Relaxed structures from a DFT study of the reaction N-H* + SiH(NMe2)3 → N-Si(NMe2)3* + H2 (first ligand exchange) on β-Si3N4(0001) with 6.0 NH2 and 6.0 NH per nm²

They can include metastable forms and reference structures, such as a clean host or a free molecule. Learned potentials proposed many of the starting structures, and made any amorphous part.

A slab (C6H62N72Si46), relaxed in r2SCAN+rVV10 with the first 60 atoms held:
186
Lattice="13.1581 0 0 -6.5791 11.3953 0 0 0 27.5" pbc="T T F"
H 10.907 0.976 6
H 6.859 1.361 6
H 1.971 1.461 6
H 4.328 4.775 6
H 0.28 5.159 6
H 8.55 5.26 6
H -2.251 8.573 6
H 6.859 8.958 6
H 1.971 9.058 6
H 4.546 1.866 6.36
H -0.657 2.727 6.36
H 9.269 3.005 6.359
H -2.033 5.664 6.36
H 5.922 6.525 6.36
H 2.689 6.803 6.359
H 4.546 9.463 6.36
H -0.657 10.323 6.36
H -3.89 10.602 6.359
N 8.772 0 7.197
Si 10.487 0.212 7.197
Si 7.731 1.379 7.197
Si 1.52 2.207 7.197
N -0.203 2.392 7.197
N 4.609 2.426 7.197
N 8.752 2.779 7.197
N 2.193 3.798 7.197
Si 3.908 4.011 7.197
Si 1.152 5.177 7.197
Si 8.099 6.006 7.197
N -1.97 6.225 7.197
N 6.376 6.191 7.197
N 2.173 6.577 7.197
N -4.386 7.597 7.197
Si -2.672 7.809 7.197
Si 7.731 8.975 7.197
Si 1.52 9.804 7.197
N -0.203 9.989 7.197
N 4.609 10.023 7.197
N -4.406 10.375 7.197
N 4.386 0 8.649
N 10.985 1.02 8.649
N 1.97 1.372 8.649
N 6.783 1.406 8.649
Si 5.059 1.591 8.649
Si -1.152 2.42 8.649
Si 9.251 3.586 8.649
N -2.193 3.799 8.649
N 4.406 4.818 8.649
N 0.203 5.205 8.649
N 8.549 5.171 8.649
Si -1.52 5.389 8.649
Si 5.427 6.218 8.649
Si 2.672 7.384 8.649
N 4.386 7.597 8.649
N -2.173 8.617 8.649
N 1.97 8.969 8.649
N 6.782 9.003 8.649
Si 5.059 9.188 8.649
Si -1.152 10.017 8.649
Si -3.908 11.183 8.649
Si 10.49 0.2 10.1
Si 7.74 1.387 10.098
Si 1.504 2.209 10.1
N -0.22 2.393 10.095
N 4.612 2.413 10.088
N 8.762 2.79 10.093
N 2.19 3.801 10.129
Si 3.911 3.998 10.097
Si 1.157 5.193 10.103
Si 8.085 6.007 10.101
N -1.963 6.211 10.094
N 6.359 6.191 10.096
N 2.179 6.597 10.101
N -4.386 7.597 10.13
Si -2.665 7.798 10.1
Si 7.737 8.987 10.099
Si 1.508 9.797 10.119
N -0.216 9.982 10.098
N 4.613 10.007 10.096
N -4.399 10.387 10.09
N 2.193 11.39 10.133
N 1.951 1.373 11.55
N 6.792 1.423 11.543
Si 5.073 1.578 11.541
Si -3.909 11.199 11.547
N 10.983 1.005 11.552
Si -1.166 2.408 11.556
Si 9.248 3.601 11.555
N 4.409 4.798 11.551
N 0.213 5.226 11.557
N 8.53 5.173 11.554
Si -1.508 5.39 11.559
Si 5.414 6.204 11.557
Si 2.662 7.4 11.57
N -2.165 8.598 11.553
N 1.942 8.972 11.597
N 6.791 9.017 11.552
Si 5.071 9.184 11.557
Si -1.157 10.001 11.562
N -2.19 11.389 11.636
N -2.192 3.802 11.65
N 4.383 7.595 11.662
N -0.162 2.405 12.936
N 4.54 2.433 12.915
N 8.756 2.724 12.934
N 6.419 6.213 12.941
N -2.021 6.257 12.945
N 4.555 10.057 12.935
N -4.402 10.327 12.925
Si 10.466 0.237 13.017
Si 7.713 1.37 13.008
Si 1.531 2.197 13.015
Si 3.889 4.003 13
Si 1.137 5.146 13.02
Si 8.115 6.007 13.016
N 2.187 6.507 12.959
Si -2.688 7.833 13.015
Si 7.73 8.968 13.006
N -0.164 10.022 12.957
Si 1.53 9.817 13.079
N 8.762 0.011 13.188
N 2.188 3.788 13.172
N 8.766 7.597 13.172
H 4.122 1.8 13.596
H 9.511 2.668 13.617
H -0.499 3.075 13.629
H -2.468 5.624 13.61
H 2.982 6.378 13.59
H 6.085 6.895 13.62
H 4.165 9.432 13.636
H -3.643 10.272 13.606
H -0.516 10.701 13.632
H 1.931 7.952 14.287
N 10.896 1.123 14.434
N 6.672 1.334 14.38
N 2.097 1.372 14.424
H 5.994 2.082 14.437
N 4.338 4.889 14.406
N 0.121 5.047 14.411
N 8.683 5.178 14.422
N -2.292 8.772 14.406
N 6.744 8.92 14.419
H 5.317 5.098 14.542
H -0.598 5.75 14.501
N 2.02 8.95 14.506
H 1.79 0.42 14.563
H 11.877 1.306 14.59
H 8.382 4.223 14.556
H -1.325 9.002 14.582
H 6.098 9.683 14.568
H 4.464 7.81 15.121
H 10.46 0.706 15.248
H 7.162 1.218 15.252
H 2.035 1.911 15.277
H 3.888 4.596 15.261
H 0.616 4.915 15.283
H 8.632 5.71 15.279
H -2.756 8.471 15.251
H 7.237 8.682 15.268
H 0.015 7.441 15.606
C 4.457 7.598 16.188
Si 2.119 9.157 16.215
H 4.696 6.538 16.32
H 8.759 1.338 16.544
C -0.143 7.708 16.651
H 5.279 8.167 16.654
H 7.394 0.212 16.796
H -1.219 7.844 16.807
N 3.174 7.903 16.774
N 2.696 10.691 16.783
N 0.583 8.919 16.978
C 8.426 0.431 17.071
H 4.662 10.022 17.135
H 11.037 0.376 17.213
H 0.173 6.855 17.275
C 3.981 10.811 17.448
H 8.432 0.671 18.144
C 3.139 7.52 18.171
H 3.346 6.447 18.277
C 0.252 9.381 18.311
H -0.739 9.856 18.331
H 3.882 10.766 18.544
H 2.16 7.716 18.606
H 0.982 10.102 18.674
H 3.893 8.053 18.774
H 0.224 8.551 19.033

A slab (C6H62N72Si46), relaxed in r2SCAN+rVV10 with the first 60 atoms held:
186
Lattice="13.1581 0 0 -6.5791 11.3953 0 0 0 27.5" pbc="T T F"
H 10.907 0.976 6
H 6.859 1.361 6
H 1.971 1.461 6
H 4.328 4.775 6
H 0.28 5.159 6
H 8.55 5.26 6
H -2.251 8.573 6
H 6.859 8.958 6
H 1.971 9.058 6
H 4.546 1.866 6.36
H -0.657 2.727 6.36
H 9.269 3.005 6.359
H -2.033 5.664 6.36
H 5.922 6.525 6.36
H 2.689 6.803 6.359
H 4.546 9.463 6.36
H -0.657 10.323 6.36
H -3.89 10.602 6.359
N 8.772 0 7.197
Si 10.487 0.212 7.197
Si 7.731 1.379 7.197
Si 1.52 2.207 7.197
N -0.203 2.392 7.197
N 4.609 2.426 7.197
N 8.752 2.779 7.197
N 2.193 3.798 7.197
Si 3.908 4.011 7.197
Si 1.152 5.177 7.197
Si 8.099 6.006 7.197
N -1.97 6.225 7.197
N 6.376 6.191 7.197
N 2.173 6.577 7.197
N -4.386 7.597 7.197
Si -2.672 7.809 7.197
Si 7.731 8.975 7.197
Si 1.52 9.804 7.197
N -0.203 9.989 7.197
N 4.609 10.023 7.197
N -4.406 10.375 7.197
N 4.386 0 8.649
N 10.985 1.02 8.649
N 1.97 1.372 8.649
N 6.783 1.406 8.649
Si 5.059 1.591 8.649
Si -1.152 2.42 8.649
Si 9.251 3.586 8.649
N -2.193 3.799 8.649
N 4.406 4.818 8.649
N 0.203 5.205 8.649
N 8.549 5.171 8.649
Si -1.52 5.389 8.649
Si 5.427 6.218 8.649
Si 2.672 7.384 8.649
N 4.386 7.597 8.649
N -2.173 8.617 8.649
N 1.97 8.969 8.649
N 6.782 9.003 8.649
Si 5.059 9.188 8.649
Si -1.152 10.017 8.649
Si -3.908 11.183 8.649
Si 10.49 0.2 10.1
Si 7.74 1.387 10.098
Si 1.504 2.209 10.1
N -0.22 2.393 10.094
N 4.612 2.413 10.088
N 8.762 2.79 10.093
N 2.19 3.801 10.13
Si 3.911 3.997 10.097
Si 1.157 5.193 10.103
Si 8.085 6.007 10.101
N -1.963 6.211 10.095
N 6.359 6.191 10.096
N 2.179 6.597 10.101
N -4.386 7.597 10.13
Si -2.664 7.798 10.101
Si 7.737 8.987 10.099
Si 1.508 9.797 10.119
N -0.216 9.982 10.098
N 4.613 10.007 10.095
N -4.399 10.387 10.09
N 2.193 11.39 10.134
N 1.951 1.373 11.55
N 6.792 1.423 11.543
Si 5.074 1.578 11.541
Si -3.908 11.199 11.546
N 10.984 1.005 11.552
Si -1.166 2.408 11.555
Si 9.248 3.601 11.555
N -2.192 3.802 11.65
N 4.409 4.797 11.551
N 0.213 5.226 11.557
N 8.53 5.173 11.555
Si -1.508 5.39 11.559
Si 5.413 6.203 11.557
Si 2.662 7.4 11.57
N -2.164 8.597 11.553
N 1.942 8.972 11.597
N 6.791 9.017 11.552
Si 5.072 9.184 11.557
Si -1.156 10.001 11.562
N -2.19 11.388 11.636
N 4.383 7.595 11.662
N -0.163 2.406 12.936
N 4.538 2.432 12.914
N 8.757 2.723 12.934
N 6.418 6.214 12.94
N -2.021 6.256 12.945
N 4.555 10.056 12.935
N -4.399 10.326 12.925
Si 10.467 0.237 13.017
Si 7.714 1.37 13.009
Si 1.53 2.197 13.015
Si 3.888 4.003 13
Si 1.137 5.146 13.02
Si 8.114 6.007 13.016
N 2.187 6.507 12.96
Si -2.688 7.832 13.015
Si 7.731 8.968 13.006
N -0.164 10.022 12.957
Si 1.53 9.817 13.079
N 8.762 0.011 13.189
N 2.187 3.788 13.172
N 8.766 7.597 13.172
H 4.119 1.799 13.595
H 9.513 2.667 13.617
H -0.498 3.079 13.626
H -2.468 5.624 13.611
H 2.98 6.379 13.592
H 6.085 6.897 13.619
H 4.164 9.431 13.635
H -3.641 10.271 13.605
H -0.515 10.703 13.631
H 1.927 7.952 14.29
N 10.899 1.122 14.434
N 6.671 1.337 14.38
N 2.096 1.371 14.424
H 5.989 2.08 14.43
N 4.34 4.887 14.407
N 0.12 5.046 14.41
N 8.679 5.178 14.424
N -2.29 8.77 14.407
N 6.747 8.924 14.419
H 5.319 5.094 14.54
H -0.596 5.751 14.507
N 2.02 8.951 14.506
H 1.791 0.418 14.559
H 11.88 1.309 14.582
H 8.38 4.221 14.551
H -1.322 8.999 14.579
H 6.098 9.684 14.566
H 4.472 7.813 15.11
H 10.473 0.697 15.249
H 7.159 1.229 15.254
H 2.031 1.907 15.278
H 3.894 4.59 15.263
H 0.611 4.899 15.281
H 8.608 5.707 15.282
H -2.749 8.465 15.253
H 7.241 8.69 15.269
H 0.018 7.446 15.624
C 4.47 7.599 16.176
Si 2.133 9.158 16.214
H 4.709 6.539 16.304
H 8.78 1.338 16.52
H 5.296 8.166 16.638
C -0.134 7.719 16.668
H 7.414 0.214 16.779
H -1.209 7.863 16.827
N 3.19 7.903 16.768
N 2.716 10.692 16.778
N 0.603 8.924 16.989
C 8.446 0.436 17.054
H 11.07 0.361 17.205
H 4.665 10.001 17.172
H 0.176 6.865 17.295
C 3.994 10.809 17.456
H 8.451 0.684 18.126
C 3.159 7.516 18.164
H 3.378 6.445 18.265
C 0.283 9.393 18.323
H -0.702 9.879 18.348
H 2.179 7.701 18.6
H 3.879 10.792 18.551
H 1.024 10.106 18.68
H 3.907 8.055 18.768
H 0.25 8.564 19.046

A slab (C6H62N72Si46), relaxed in r2SCAN+rVV10 with the first 60 atoms held:
186
Lattice="13.1581 0 0 -6.5791 11.3953 0 0 0 27.5" pbc="T T F"
H 10.907 0.976 6
H 6.859 1.361 6
H 1.971 1.461 6
H 4.328 4.775 6
H 0.28 5.159 6
H 8.55 5.26 6
H -2.251 8.573 6
H 6.859 8.958 6
H 1.971 9.058 6
H 4.546 1.866 6.36
H -0.657 2.727 6.36
H 9.268 3.005 6.359
H -2.033 5.664 6.36
H 5.922 6.525 6.36
H 2.69 6.803 6.359
H 4.546 9.463 6.36
H -0.657 10.323 6.36
H -3.89 10.602 6.359
N 8.772 0 7.197
Si 10.487 0.212 7.197
Si 7.731 1.378 7.197
Si 1.52 2.207 7.197
N -0.203 2.392 7.197
N 4.609 2.426 7.197
N 8.752 2.779 7.197
N 2.193 3.798 7.197
Si 3.908 4.011 7.197
Si 1.152 5.177 7.197
Si 8.099 6.006 7.197
N -1.97 6.225 7.197
N 6.376 6.19 7.197
N 2.173 6.577 7.197
N -4.386 7.597 7.197
Si -2.672 7.809 7.197
Si 7.731 8.975 7.197
Si 1.52 9.804 7.197
N -0.203 9.989 7.197
N 4.609 10.023 7.197
N -4.406 10.375 7.197
N 4.386 0 8.649
N 10.985 1.02 8.649
N 1.97 1.372 8.649
N 6.782 1.406 8.649
Si 5.059 1.591 8.649
Si -1.152 2.42 8.649
Si 9.251 3.586 8.649
N -2.193 3.798 8.649
N 4.406 4.818 8.649
N 0.203 5.205 8.649
N 8.549 5.171 8.649
Si -1.52 5.39 8.649
Si 5.427 6.218 8.649
Si 2.672 7.384 8.649
N 4.386 7.597 8.649
N -2.173 8.617 8.649
N 1.97 8.969 8.649
N 6.782 9.003 8.649
Si 5.059 9.188 8.649
Si -1.152 10.017 8.649
Si -3.908 11.183 8.649
Si 10.49 0.2 10.101
Si 7.74 1.388 10.098
Si 1.504 2.209 10.101
N -0.22 2.393 10.095
N 4.612 2.413 10.088
N 8.762 2.79 10.093
N 2.19 3.801 10.13
Si 3.911 3.997 10.097
Si 1.157 5.193 10.104
Si 8.085 6.007 10.101
N -1.964 6.211 10.095
N 6.359 6.191 10.096
N 2.179 6.596 10.102
N -4.387 7.597 10.131
Si -2.665 7.798 10.101
Si 7.737 8.987 10.1
Si 1.507 9.797 10.12
N -0.217 9.983 10.098
N 4.613 10.007 10.096
N -4.4 10.387 10.09
N 2.192 11.39 10.134
N 6.792 1.423 11.543
Si 5.073 1.578 11.541
Si -3.909 11.199 11.547
N 10.983 1.006 11.552
N 1.951 1.374 11.55
Si -1.166 2.408 11.556
Si 9.247 3.601 11.555
N 4.409 4.798 11.551
N 0.213 5.227 11.558
N 8.53 5.173 11.555
Si -1.508 5.39 11.56
Si 5.413 6.203 11.557
Si 2.663 7.401 11.57
N -2.165 8.598 11.553
N 1.942 8.972 11.598
N 6.79 9.017 11.552
Si 5.071 9.184 11.557
Si -1.157 10.001 11.562
N -2.191 11.388 11.637
N -2.193 3.802 11.651
N 4.383 7.595 11.661
N -0.163 2.408 12.937
N 4.538 2.433 12.914
N 8.755 2.724 12.934
N 6.418 6.213 12.941
N -2.021 6.257 12.945
N 4.555 10.057 12.935
N -4.401 10.326 12.926
Si 10.466 0.237 13.017
Si 7.713 1.37 13.009
Si 1.53 2.198 13.016
Si 3.889 4.003 13
Si 1.138 5.147 13.021
Si 8.114 6.006 13.016
N 2.188 6.508 12.96
Si -2.689 7.833 13.015
Si 7.729 8.968 13.007
N -0.164 10.021 12.957
Si 1.53 9.817 13.08
N 8.762 0.011 13.189
N 2.187 3.789 13.173
N 8.765 7.597 13.172
H 4.121 1.8 13.596
H 9.51 2.67 13.619
H -0.499 3.077 13.628
H -2.466 5.624 13.612
H 2.981 6.381 13.592
H 6.084 6.895 13.62
H 4.165 9.432 13.636
H -3.642 10.27 13.605
H -0.515 10.702 13.632
H 1.927 7.954 14.296
N 10.899 1.122 14.434
N 6.671 1.333 14.38
N 2.096 1.371 14.424
H 5.993 2.08 14.441
N 4.34 4.886 14.408
N 0.124 5.053 14.414
N 8.681 5.178 14.424
N -2.292 8.771 14.406
N 6.744 8.921 14.42
H 5.319 5.093 14.541
H -0.591 5.759 14.507
N 2.02 8.953 14.509
H 1.792 0.417 14.557
H 11.881 1.306 14.583
H 8.378 4.224 14.557
H -1.325 9.002 14.578
H 6.098 9.684 14.568
H 4.466 7.805 15.122
H 10.472 0.696 15.247
H 7.16 1.212 15.252
H 2.027 1.906 15.279
H 3.895 4.583 15.262
H 0.621 4.918 15.284
H 8.619 5.711 15.28
H -2.751 8.466 15.253
H 7.238 8.686 15.269
H 0.003 7.465 15.633
C 4.456 7.587 16.188
Si 2.131 9.165 16.217
H 4.682 6.524 16.313
H 8.802 1.345 16.513
C -0.148 7.745 16.675
H 5.286 8.143 16.656
H 7.431 0.233 16.792
H -1.221 7.9 16.833
N 3.177 7.904 16.775
N 2.726 10.696 16.776
N 0.598 8.945 16.991
C 8.467 0.448 17.055
H 11.094 0.35 17.184
H 4.669 9.988 17.163
H 0.154 6.892 17.307
C 4.01 10.806 17.445
H 8.484 0.702 18.125
C 3.138 7.518 18.172
H 3.348 6.446 18.275
C 0.281 9.422 18.323
H -0.703 9.911 18.345
H 3.902 10.798 18.541
H 2.157 7.711 18.603
H 1.024 10.135 18.676
H 3.888 8.053 18.778
H 0.245 8.598 19.05

A slab (C6H62N72Si46), relaxed in r2SCAN+rVV10 with the first 60 atoms held:
186
Lattice="13.1581 0 0 -6.5791 11.3953 0 0 0 27.5" pbc="T T F"
H 10.907 0.976 6
H 6.859 1.361 6
H 1.971 1.461 6
H 4.328 4.775 6
H 0.28 5.159 6
H 8.55 5.26 6
H -2.251 8.573 6
H 6.859 8.958 6
H 1.971 9.058 6
H 4.546 1.866 6.36
H -0.657 2.727 6.36
H 9.268 3.005 6.359
H -2.033 5.664 6.36
H 5.922 6.525 6.36
H 2.69 6.803 6.359
H 4.546 9.463 6.36
H -0.657 10.323 6.36
H -3.89 10.602 6.359
N 8.772 0 7.197
Si 10.487 0.212 7.197
Si 7.731 1.378 7.197
Si 1.52 2.207 7.197
N -0.203 2.392 7.197
N 4.609 2.426 7.197
N 8.752 2.779 7.197
N 2.193 3.798 7.197
Si 3.908 4.011 7.197
Si 1.152 5.177 7.197
Si 8.099 6.006 7.197
N -1.97 6.225 7.197
N 6.376 6.19 7.197
N 2.173 6.577 7.197
N -4.386 7.597 7.197
Si -2.672 7.809 7.197
Si 7.731 8.975 7.197
Si 1.52 9.804 7.197
N -0.203 9.989 7.197
N 4.609 10.023 7.197
N -4.406 10.375 7.197
N 4.386 0 8.649
N 10.985 1.02 8.649
N 1.97 1.372 8.649
N 6.782 1.406 8.649
Si 5.059 1.591 8.649
Si -1.152 2.42 8.649
Si 9.251 3.586 8.649
N -2.193 3.798 8.649
N 4.406 4.818 8.649
N 0.203 5.205 8.649
N 8.549 5.171 8.649
Si -1.52 5.39 8.649
Si 5.427 6.218 8.649
Si 2.672 7.384 8.649
N 4.386 7.597 8.649
N -2.173 8.617 8.649
N 1.97 8.969 8.649
N 6.782 9.003 8.649
Si 5.059 9.188 8.649
Si -1.152 10.017 8.649
Si -3.908 11.183 8.649
Si 10.49 0.199 10.101
Si 7.74 1.387 10.098
Si 1.504 2.209 10.1
N -0.22 2.393 10.095
N 4.612 2.413 10.088
N 8.763 2.79 10.093
N 2.19 3.801 10.132
Si 3.911 3.998 10.098
Si 1.157 5.193 10.103
Si 8.085 6.007 10.101
N -1.963 6.212 10.095
N 6.358 6.191 10.097
N 2.179 6.596 10.102
N -4.387 7.597 10.131
Si -2.665 7.798 10.101
Si 7.737 8.987 10.099
Si 1.508 9.797 10.12
N -0.216 9.982 10.098
N 4.612 10.007 10.096
N -4.399 10.387 10.09
N 2.192 11.39 10.134
N 1.952 1.374 11.55
N 6.792 1.423 11.543
Si 5.073 1.579 11.542
Si -3.908 11.199 11.546
N 10.983 1.005 11.552
Si -1.166 2.407 11.555
Si 9.248 3.601 11.555
N 4.408 4.798 11.552
N 0.213 5.225 11.557
N 8.53 5.173 11.554
Si -1.508 5.39 11.559
Si 5.413 6.203 11.558
Si 2.661 7.4 11.571
N -2.165 8.598 11.553
N 1.941 8.971 11.597
N 6.791 9.017 11.552
Si 5.071 9.183 11.558
Si -1.156 10.002 11.562
N -2.19 11.389 11.637
N -2.192 3.802 11.651
N 4.383 7.595 11.663
N -0.163 2.403 12.936
N 4.54 2.435 12.916
N 8.756 2.724 12.934
N 6.419 6.211 12.942
N -2.02 6.258 12.945
N 4.555 10.057 12.936
N -4.401 10.327 12.924
Si 10.466 0.237 13.017
Si 7.713 1.37 13.009
Si 1.531 2.197 13.015
Si 3.888 4.005 13.002
Si 1.135 5.145 13.02
Si 8.116 6.006 13.016
N 2.184 6.507 12.961
Si -2.688 7.833 13.015
Si 7.731 8.968 13.006
N -0.164 10.022 12.957
Si 1.53 9.816 13.079
N 8.762 0.01 13.188
N 2.186 3.788 13.173
N 8.766 7.597 13.172
H 4.122 1.801 13.596
H 9.513 2.666 13.616
H -0.499 3.078 13.624
H -2.466 5.625 13.609
H 2.978 6.38 13.593
H 6.084 6.891 13.622
H 4.159 9.432 13.634
H -3.643 10.273 13.606
H -0.514 10.704 13.631
H 1.933 7.95 14.287
N 10.893 1.124 14.435
N 6.673 1.334 14.381
N 2.098 1.372 14.424
H 5.993 2.079 14.438
N 4.335 4.892 14.409
N 0.113 5.037 14.405
N 8.688 5.178 14.42
N -2.291 8.771 14.407
N 6.748 8.925 14.42
H -0.598 5.744 14.514
N 2.024 8.95 14.504
H 1.793 0.419 14.561
H 11.874 1.309 14.589
H 8.393 4.222 14.557
H 5.314 5.094 14.55
H -1.323 9.003 14.577
H 6.101 9.686 14.569
H 4.494 7.849 15.129
H 10.459 0.705 15.249
H 7.164 1.22 15.254
H 2.037 1.908 15.278
H 3.878 4.604 15.262
H 0.59 4.853 15.277
H 8.656 5.709 15.278
H -2.75 8.469 15.254
H 7.238 8.682 15.268
H 0.028 7.44 15.603
C 4.478 7.613 16.191
Si 2.13 9.155 16.212
H 4.713 6.549 16.298
H 8.749 1.338 16.554
C -0.134 7.706 16.647
H 5.297 8.17 16.677
H 7.391 0.199 16.793
H -1.21 7.846 16.799
N 3.189 7.906 16.771
N 2.7 10.693 16.778
N 0.598 8.909 16.982
C 8.42 0.425 17.073
H 4.667 10.032 17.132
H 11.034 0.385 17.22
H 0.175 6.849 17.271
C 3.982 10.816 17.448
H 8.422 0.657 18.148
H 3.394 6.432 18.246
C 3.139 7.496 18.16
C 0.28 9.365 18.32
H -0.7 9.862 18.351
H 3.879 10.763 18.543
H 2.141 7.636 18.573
H 1.028 10.064 18.69
H 3.853 8.049 18.793
H 0.237 8.525 19.031
